Relaxed structures from a DFT study of Mn on Al's site at the top of the slip by [001] on (110) in RuAl (Pm-3m)

They can include metastable forms and reference structures, such as a clean host or a free molecule. Learned potentials proposed many of the starting structures, and made any amorphous part.

A guest at one site (Al59MnRu60, net moment 6.5 μB), relaxed in r2SCAN with the slip held:
120
Lattice="0 8.4377 0 -8.9495 0 0 -1.4916 0 21.4073" pbc="T T T"
Al -7.458 0 1.021
Al -1.493 -0.001 1.019
Ru -8.948 2.109 1.047
Ru -5.967 2.109 1.046
Ru -2.984 2.109 1.034
Al -7.458 4.218 1.021
Al -4.474 4.22 1.019
Al -1.493 4.219 1.019
Ru -2.983 6.328 1.038
Al -4.474 8.437 1.019
Ru -8.951 6.328 1.055
Ru -5.965 6.328 1.054
Ru -8.944 0.012 3.124
Ru -5.971 0.012 3.125
Ru -2.983 0.003 3.122
Ru -8.944 4.207 3.124
Ru -5.971 4.207 3.125
Ru -2.983 4.216 3.122
Mn -7.459 2.109 3.153
Al -4.478 2.109 3.157
Al -1.488 2.109 3.157
Al -7.457 6.328 3.16
Al -4.458 6.328 3.16
Al -1.509 6.328 3.16
Al -4.472 0.001 5.229
Al -1.494 -0.001 5.228
Al -7.458 4.223 5.227
Al -4.472 4.218 5.229
Al -1.494 4.219 5.228
Al -7.458 8.433 5.227
Ru -8.943 2.109 5.254
Ru -5.975 2.109 5.254
Ru -2.982 2.109 5.272
Ru -8.953 6.328 5.258
Ru -5.962 6.328 5.258
Ru -2.984 6.328 5.271
Ru -8.95 0.007 7.332
Ru -5.964 0.007 7.334
Ru -8.95 4.212 7.332
Ru -5.964 4.212 7.334
Ru -2.982 4.221 7.341
Ru -2.982 8.435 7.341
Al -7.459 2.109 7.384
Al -4.466 2.109 7.401
Al -1.502 2.109 7.402
Al -7.458 6.328 7.379
Al -4.48 6.328 7.384
Al -1.488 6.328 7.382
Al -7.458 0 9.301
Al -7.458 4.219 9.301
Al -4.476 4.22 9.307
Al -1.489 4.22 9.306
Al -4.476 8.437 9.307
Al -1.489 8.436 9.306
Ru -8.949 2.109 9.614
Ru -5.97 2.109 9.614
Ru -2.983 2.109 9.619
Ru -8.944 6.328 9.61
Ru -5.97 6.328 9.61
Ru -2.983 6.328 9.614
Ru -7.458 0 11.746
Ru -4.475 0 11.749
Ru -1.491 0 11.749
Ru -7.458 4.219 11.746
Ru -4.475 4.219 11.749
Ru -1.491 4.218 11.749
Al -8.949 2.109 12.055
Al -5.966 2.109 12.055
Al -2.983 2.109 12.059
Al -8.95 6.328 12.054
Al -5.967 6.328 12.055
Al -2.983 6.328 12.057
Al -8.949 0 13.974
Al -5.966 0 13.974
Al -2.982 0 13.975
Ru -7.459 2.109 14.022
Ru -4.476 2.109 14.024
Ru -1.491 2.109 14.023
Al -8.949 4.219 13.974
Al -5.966 4.219 13.974
Al -2.982 4.219 13.975
Ru -7.459 6.328 14.025
Ru -4.476 6.328 14.025
Ru -1.492 6.328 14.025
Ru -7.458 0 16.094
Ru -4.475 0 16.094
Ru -1.491 0 16.094
Al -8.95 2.109 16.133
Al -5.969 2.109 16.13
Al -2.981 2.109 16.13
Ru -7.458 4.219 16.094
Ru -4.475 4.219 16.094
Ru -1.491 4.219 16.094
Al -8.95 6.328 16.136
Al -5.968 6.328 16.137
Al -2.982 6.328 16.137
Al -8.95 0.001 18.206
Al -5.967 -0.001 18.204
Ru -7.458 2.109 18.235
Ru -4.474 2.109 18.229
Ru -1.491 2.109 18.236
Al -8.95 4.218 18.206
Al -5.967 4.219 18.204
Al -2.982 4.22 18.204
Ru -7.46 6.328 18.243
Ru -4.475 6.328 18.242
Ru -1.491 6.328 18.244
Al -2.982 8.437 18.204
Ru -7.458 0.005 20.325
Ru -1.492 0.004 20.325
Al -8.949 2.109 20.343
Al -5.958 2.109 20.327
Al -2.991 2.109 20.328
Ru -7.458 4.214 20.325
Ru -4.475 4.222 20.32
Ru -1.492 4.215 20.325
Al -5.97 6.328 20.349
Al -2.979 6.328 20.349
Ru -4.475 8.435 20.32
Al -8.949 6.328 20.351

A guest at one site (Al59MnRu60, net moment 7.3 μB), relaxed in r2SCAN with the slip held:
120
Lattice="0 8.4377 0 -8.9495 0 0 -1.4916 0 21.4073" pbc="T T T"
Al -7.458 0 1.017
Al -4.478 0 1.012
Al -1.489 0 1.012
Ru -8.948 2.11 1.041
Ru -5.967 2.11 1.041
Ru -2.983 2.11 1.041
Al -7.458 4.219 1.02
Al -4.477 4.219 1.019
Al -1.49 4.219 1.019
Ru -8.948 6.328 1.041
Ru -5.967 6.328 1.041
Ru -2.983 6.328 1.041
Ru -8.95 0 3.118
Ru -5.966 0 3.117
Ru -2.983 0 3.11
Ru -8.949 4.219 3.126
Ru -5.966 4.219 3.125
Ru -2.982 4.219 3.121
Al -7.458 2.111 3.164
Al -4.477 2.111 3.16
Al -1.49 2.11 3.16
Al -7.458 6.327 3.164
Al -4.477 6.327 3.16
Al -1.49 6.327 3.16
Al -7.458 0 5.214
Al -4.463 0 5.21
Al -1.504 0 5.209
Al -7.456 4.219 5.227
Al -4.478 4.219 5.225
Al -1.489 4.219 5.225
Ru -8.95 2.101 5.279
Ru -5.966 2.1 5.279
Ru -2.984 2.111 5.265
Ru -8.95 6.337 5.279
Ru -5.966 6.338 5.279
Ru -2.984 6.327 5.265
Ru -8.934 0 7.343
Ru -5.984 0 7.346
Ru -2.983 0 7.336
Ru -8.95 4.219 7.339
Ru -5.964 4.219 7.341
Ru -2.982 4.219 7.331
Al -7.458 2.12 7.398
Al -4.468 2.111 7.383
Al -1.499 2.11 7.382
Al -7.458 6.318 7.398
Al -4.468 6.327 7.383
Al -1.499 6.327 7.382
Mn -7.459 0 9.34
Al -4.482 0 9.308
Al -1.485 0 9.308
Al -7.458 4.219 9.311
Al -4.459 4.219 9.302
Al -1.507 4.219 9.3
Ru -8.957 2.115 9.601
Ru -5.959 2.114 9.603
Ru -2.983 2.103 9.613
Ru -8.957 6.322 9.601
Ru -5.959 6.323 9.603
Ru -2.983 6.335 9.613
Ru -4.488 0 11.745
Ru -1.478 0 11.745
Ru -4.473 4.219 11.745
Ru -1.493 4.219 11.741
Ru -7.46 0 11.8
Ru -7.457 4.219 11.754
Al -8.954 2.117 12.051
Al -5.962 2.117 12.052
Al -2.983 2.106 12.055
Al -8.954 6.321 12.051
Al -5.962 6.321 12.052
Al -2.983 6.332 12.055
Al -8.958 0 13.987
Al -5.957 0 13.987
Al -2.983 0 13.972
Ru -7.458 2.108 14.021
Ru -4.474 2.111 14.024
Ru -1.493 2.11 14.023
Al -8.952 4.219 13.973
Al -5.964 4.219 13.974
Al -2.982 4.219 13.971
Ru -7.458 6.329 14.021
Ru -4.474 6.327 14.024
Ru -1.493 6.327 14.023
Ru -7.458 0 16.095
Ru -4.472 0 16.096
Ru -1.494 0 16.096
Al -8.95 2.11 16.134
Al -5.966 2.109 16.134
Al -2.983 2.11 16.135
Ru -7.457 4.219 16.091
Ru -4.474 4.219 16.092
Ru -1.492 4.219 16.092
Al -8.95 6.328 16.134
Al -5.966 6.328 16.134
Al -2.983 6.328 16.135
Al -8.949 0 18.202
Al -5.966 0 18.202
Al -2.983 0 18.205
Ru -7.458 2.11 18.239
Ru -4.475 2.11 18.241
Ru -1.491 2.11 18.24
Al -8.95 4.219 18.2
Al -5.966 4.219 18.201
Al -2.983 4.219 18.202
Ru -7.458 6.327 18.239
Ru -4.475 6.328 18.241
Ru -1.491 6.328 18.24
Ru -7.459 0 20.318
Ru -4.476 0 20.319
Ru -1.491 0 20.319
Al -8.949 2.11 20.344
Al -5.967 2.11 20.344
Al -2.982 2.109 20.344
Ru -7.459 4.219 20.319
Ru -4.475 4.219 20.321
Ru -1.491 4.219 20.32
Al -8.949 6.328 20.344
Al -5.967 6.328 20.344
Al -2.982 6.328 20.344

A guest at one site (Al59MnRu60, net moment 2.1 μB), relaxed in r2SCAN with the slip held:
120
Lattice="0 8.4377 0 -8.9495 0 0 -1.4916 0 21.4073" pbc="T T T"
Al -4.476 0 1.019
Al -1.491 0 1.02
Ru -8.948 2.109 1.036
Ru -5.967 2.109 1.036
Ru -2.983 2.109 1.029
Al -7.459 4.22 1.024
Al -4.476 4.218 1.019
Al -1.491 4.219 1.02
Ru -8.949 6.328 1.045
Ru -5.966 6.328 1.045
Ru -2.983 6.328 1.042
Al -7.459 8.436 1.024
Ru -8.951 0.005 3.13
Ru -5.964 0.005 3.129
Al -4.466 2.109 3.142
Al -1.5 2.109 3.143
Ru -8.951 4.214 3.13
Ru -5.964 4.214 3.129
Ru -2.983 4.221 3.121
Ru -2.983 8.435 3.121
Al -7.459 2.109 3.152
Al -7.458 6.328 3.165
Al -4.478 6.328 3.164
Al -1.488 6.328 3.163
Al -4.473 0.001 5.228
Al -1.494 0.001 5.228
Al -7.458 4.224 5.228
Al -4.473 4.217 5.228
Al -1.494 4.218 5.228
Al -7.458 8.432 5.228
Ru -8.938 2.109 5.282
Ru -5.978 2.109 5.278
Ru -2.982 2.109 5.26
Ru -8.954 6.328 5.283
Ru -5.962 6.328 5.283
Ru -2.983 6.328 5.268
Ru -8.946 0.011 7.337
Ru -5.969 0.01 7.337
Ru -8.946 4.207 7.337
Ru -5.969 4.209 7.337
Ru -2.983 4.221 7.338
Ru -2.983 8.436 7.338
Mn -7.455 2.109 7.396
Al -4.473 2.109 7.381
Al -1.496 2.109 7.382
Al -7.459 6.328 7.389
Al -4.461 6.328 7.394
Al -1.507 6.328 7.394
Al -7.458 0.023 9.307
Al -7.458 4.196 9.307
Al -4.47 4.227 9.308
Al -1.495 4.226 9.307
Al -4.47 8.43 9.308
Al -1.495 8.431 9.307
Ru -8.98 2.109 9.596
Ru -5.934 2.109 9.599
Ru -2.984 2.109 9.615
Ru -8.938 6.328 9.607
Ru -5.983 6.328 9.608
Ru -2.981 6.328 9.615
Ru -1.499 0.002 11.749
Ru -7.456 4.23 11.748
Ru -1.499 4.216 11.749
Ru -7.456 8.427 11.748
Ru -4.468 0.003 11.75
Ru -4.468 4.216 11.75
Al -8.946 2.109 12.047
Al -5.971 2.109 12.049
Al -2.983 2.109 12.058
Al -8.956 6.328 12.056
Al -5.961 6.328 12.057
Al -2.983 6.328 12.059
Al -5.966 -0.001 13.97
Al -2.982 0.002 13.977
Ru -7.459 2.109 14.019
Ru -4.477 2.109 14.022
Ru -1.489 2.109 14.023
Al -8.949 4.22 13.969
Al -5.966 4.22 13.97
Al -2.982 4.217 13.977
Ru -7.459 6.328 14.025
Ru -4.475 6.328 14.028
Ru -1.494 6.328 14.028
Al -8.949 8.436 13.969
Ru -7.458 0 16.091
Ru -4.476 0 16.093
Ru -1.489 0 16.092
Al -8.948 2.109 16.133
Al -5.967 2.109 16.132
Al -2.984 2.109 16.132
Ru -7.458 4.219 16.091
Ru -4.476 4.219 16.093
Ru -1.489 4.218 16.092
Al -8.95 6.328 16.135
Al -5.967 6.328 16.136
Al -2.983 6.328 16.139
Al -8.949 0.001 18.202
Al -5.967 0 18.203
Al -2.982 0 18.201
Ru -7.458 2.109 18.237
Ru -4.475 2.109 18.237
Ru -1.491 2.109 18.236
Al -8.949 4.218 18.202
Al -5.967 4.218 18.203
Al -2.982 4.219 18.201
Ru -7.459 6.328 18.241
Ru -4.476 6.328 18.243
Ru -1.491 6.328 18.242
Ru -7.459 0 20.321
Ru -4.475 0 20.32
Ru -1.491 0 20.32
Al -8.95 2.109 20.34
Al -5.968 2.109 20.338
Al -2.98 2.109 20.338
Ru -7.459 4.219 20.321
Ru -4.475 4.219 20.32
Ru -1.491 4.219 20.32
Al -8.949 6.328 20.347
Al -5.968 6.328 20.347
Al -2.981 6.328 20.347

A guest at one site (Al59MnRu60, net moment 3 μB), relaxed in r2SCAN with the slip held:
120
Lattice="0 8.4377 0 -8.9495 0 0 -1.4916 0 21.4073" pbc="T T T"
Al -7.459 0 1.022
Al -4.464 0 1.004
Al -1.502 0 1.006
Ru -8.951 2.104 1.045
Ru -5.964 2.103 1.045
Ru -2.983 2.112 1.038
Al -7.459 4.219 1.024
Al -4.479 4.219 1.023
Al -1.487 4.219 1.022
Ru -8.951 6.334 1.045
Ru -5.964 6.334 1.045
Ru -2.983 6.326 1.038
Ru -8.944 0 3.136
Ru -5.97 0 3.133
Ru -2.986 0 3.122
Ru -8.954 4.219 3.136
Ru -5.963 4.219 3.134
Ru -2.982 4.219 3.12
Al -7.458 2.113 3.158
Al -4.472 2.111 3.157
Al -1.494 2.109 3.157
Al -7.458 6.325 3.158
Al -4.472 6.327 3.157
Al -1.494 6.329 3.157
Mn -7.456 0 5.218
Al -4.481 0 5.231
Al -1.486 0 5.23
Al -7.458 4.219 5.226
Al -4.457 4.219 5.226
Al -1.509 4.219 5.228
Ru -8.943 2.097 5.267
Ru -5.973 2.097 5.268
Ru -2.984 2.105 5.269
Ru -8.943 6.34 5.267
Ru -5.973 6.341 5.268
Ru -2.984 6.333 5.269
Ru -8.944 0 7.334
Ru -5.971 0 7.335
Ru -2.981 0 7.342
Ru -8.951 4.219 7.327
Ru -5.962 4.219 7.325
Ru -2.983 4.219 7.341
Al -7.459 2.109 7.387
Al -4.474 2.109 7.387
Al -1.493 2.11 7.387
Al -7.459 6.328 7.387
Al -4.474 6.329 7.387
Al -1.493 6.327 7.387
Al -7.459 0 9.309
Al -4.465 0 9.315
Al -1.499 0 9.316
Al -7.456 4.219 9.296
Al -4.479 4.219 9.304
Al -1.487 4.219 9.304
Ru -8.95 2.107 9.61
Ru -5.968 2.106 9.609
Ru -2.983 2.113 9.612
Ru -8.95 6.33 9.61
Ru -5.968 6.332 9.609
Ru -2.983 6.325 9.612
Ru -7.459 4.219 11.739
Ru -4.471 4.219 11.748
Ru -1.497 4.219 11.748
Ru -7.455 0 11.751
Ru -4.477 0 11.755
Ru -1.486 0 11.754
Al -8.95 2.111 12.054
Al -5.967 2.111 12.054
Al -2.984 2.107 12.056
Al -8.95 6.327 12.054
Al -5.967 6.327 12.054
Al -2.984 6.33 12.056
Al -8.948 0 13.977
Al -5.966 0 13.977
Al -2.982 0 13.976
Ru -7.459 2.11 14.023
Ru -4.476 2.11 14.023
Ru -1.492 2.11 14.024
Al -8.95 4.219 13.971
Al -5.965 4.219 13.973
Al -2.983 4.219 13.977
Ru -7.459 6.327 14.023
Ru -4.476 6.328 14.023
Ru -1.492 6.328 14.024
Ru -7.458 0 16.093
Ru -4.475 0 16.094
Ru -1.491 0 16.093
Al -8.95 2.109 16.134
Al -5.967 2.11 16.134
Al -2.983 2.11 16.134
Ru -7.459 4.219 16.091
Ru -4.476 4.219 16.095
Ru -1.49 4.219 16.093
Al -8.95 6.329 16.134
Al -5.967 6.328 16.134
Al -2.983 6.328 16.134
Al -8.949 0 18.203
Al -5.969 0 18.199
Al -2.98 0 18.199
Ru -7.458 2.11 18.24
Ru -4.475 2.11 18.241
Ru -1.492 2.109 18.24
Al -8.949 4.219 18.202
Al -5.968 4.219 18.204
Al -2.982 4.219 18.204
Ru -7.458 6.328 18.24
Ru -4.475 6.328 18.241
Ru -1.492 6.328 18.24
Ru -7.459 0 20.319
Ru -4.475 0 20.311
Ru -1.491 0 20.319
Al -8.949 2.109 20.348
Al -5.967 2.11 20.344
Al -2.981 2.111 20.345
Ru -7.459 4.219 20.323
Ru -4.476 4.219 20.321
Ru -1.49 4.219 20.322
Al -8.949 6.328 20.348
Al -5.967 6.328 20.344
Al -2.981 6.327 20.345

A guest at one site (Al59MnRu60, net moment 6.5 μB), relaxed in r2SCAN with the slip held:
120
Lattice="0 8.4377 0 -8.9495 0 0 -1.4916 0 21.4073" pbc="T T T"
Mn -7.457 0 1.026
Al -4.479 0 1.019
Al -1.489 0 1.018
Ru -8.945 2.097 1.041
Ru -5.971 2.098 1.04
Ru -2.983 2.106 1.04
Al -7.458 4.219 1.019
Al -4.458 4.219 1.019
Al -1.509 4.219 1.018
Ru -8.945 6.34 1.041
Ru -5.971 6.34 1.04
Ru -2.983 6.332 1.04
Ru -8.948 0 3.115
Ru -5.969 0 3.116
Ru -2.982 0 3.125
Ru -8.95 4.219 3.11
Ru -5.964 4.219 3.111
Ru -2.983 4.219 3.124
Al -7.458 2.111 3.156
Al -4.473 2.11 3.158
Al -1.494 2.111 3.158
Al -7.458 6.327 3.156
Al -4.473 6.327 3.158
Al -1.494 6.327 3.158
Al -7.458 0 5.227
Al -4.462 0 5.244
Al -1.502 0 5.244
Al -7.457 4.219 5.223
Al -4.478 4.219 5.223
Al -1.488 4.219 5.222
Ru -8.951 2.104 5.263
Ru -5.965 2.103 5.263
Ru -2.984 2.112 5.268
Ru -8.951 6.333 5.263
Ru -5.965 6.334 5.263
Ru -2.984 6.325 5.268
Ru -8.948 0 7.341
Ru -5.967 0 7.341
Ru -2.983 0 7.348
Ru -8.95 4.219 7.334
Ru -5.965 4.219 7.334
Ru -2.982 4.219 7.337
Al -7.458 2.11 7.381
Al -4.476 2.109 7.386
Al -1.492 2.109 7.386
Al -7.458 6.327 7.381
Al -4.476 6.328 7.386
Al -1.492 6.329 7.386
Al -7.458 0 9.307
Al -4.477 0 9.31
Al -1.489 0 9.31
Al -7.458 4.219 9.302
Al -4.475 4.219 9.304
Al -1.49 4.219 9.304
Ru -8.949 2.11 9.613
Ru -5.968 2.11 9.614
Ru -2.983 2.11 9.614
Ru -8.949 6.328 9.613
Ru -5.968 6.327 9.614
Ru -2.983 6.328 9.614
Ru -7.456 0 11.749
Ru -1.489 0 11.75
Ru -7.458 4.219 11.746
Ru -4.475 4.219 11.748
Ru -1.492 4.219 11.748
Ru -4.476 0 11.75
Al -8.95 2.11 12.056
Al -5.967 2.11 12.056
Al -2.984 2.11 12.056
Al -8.95 6.328 12.056
Al -5.967 6.327 12.056
Al -2.984 6.328 12.056
Al -8.949 0 13.974
Al -5.968 0 13.972
Al -2.98 0 13.971
Ru -7.459 2.11 14.024
Ru -4.476 2.11 14.025
Ru -1.492 2.11 14.024
Al -8.949 4.219 13.974
Al -5.967 4.219 13.975
Al -2.981 4.219 13.976
Ru -7.459 6.328 14.024
Ru -4.476 6.328 14.025
Ru -1.492 6.328 14.024
Ru -7.458 0 16.091
Ru -4.474 0 16.085
Ru -1.491 0 16.092
Al -8.95 2.11 16.139
Al -5.967 2.11 16.135
Al -2.982 2.11 16.135
Ru -7.458 4.219 16.095
Ru -4.475 4.219 16.094
Ru -1.491 4.219 16.095
Al -8.95 6.328 16.139
Al -5.967 6.328 16.135
Al -2.982 6.327 16.135
Al -8.95 0 18.204
Al -5.96 0 18.188
Al -2.989 0 18.19
Ru -7.457 2.105 18.244
Ru -4.475 2.111 18.239
Ru -1.492 2.105 18.245
Al -8.95 4.219 18.207
Al -5.97 4.219 18.206
Al -2.979 4.219 18.206
Ru -7.457 6.333 18.244
Ru -4.475 6.327 18.239
Ru -1.492 6.333 18.245
Ru -7.462 0 20.331
Ru -4.476 0 20.316
Ru -1.485 0 20.334
Al -8.949 2.112 20.345
Al -5.965 2.11 20.342
Al -2.984 2.109 20.342
Ru -7.456 4.219 20.332
Ru -4.475 4.219 20.317
Ru -1.496 4.219 20.332
Al -8.949 6.326 20.345
Al -5.965 6.327 20.342
Al -2.984 6.329 20.342
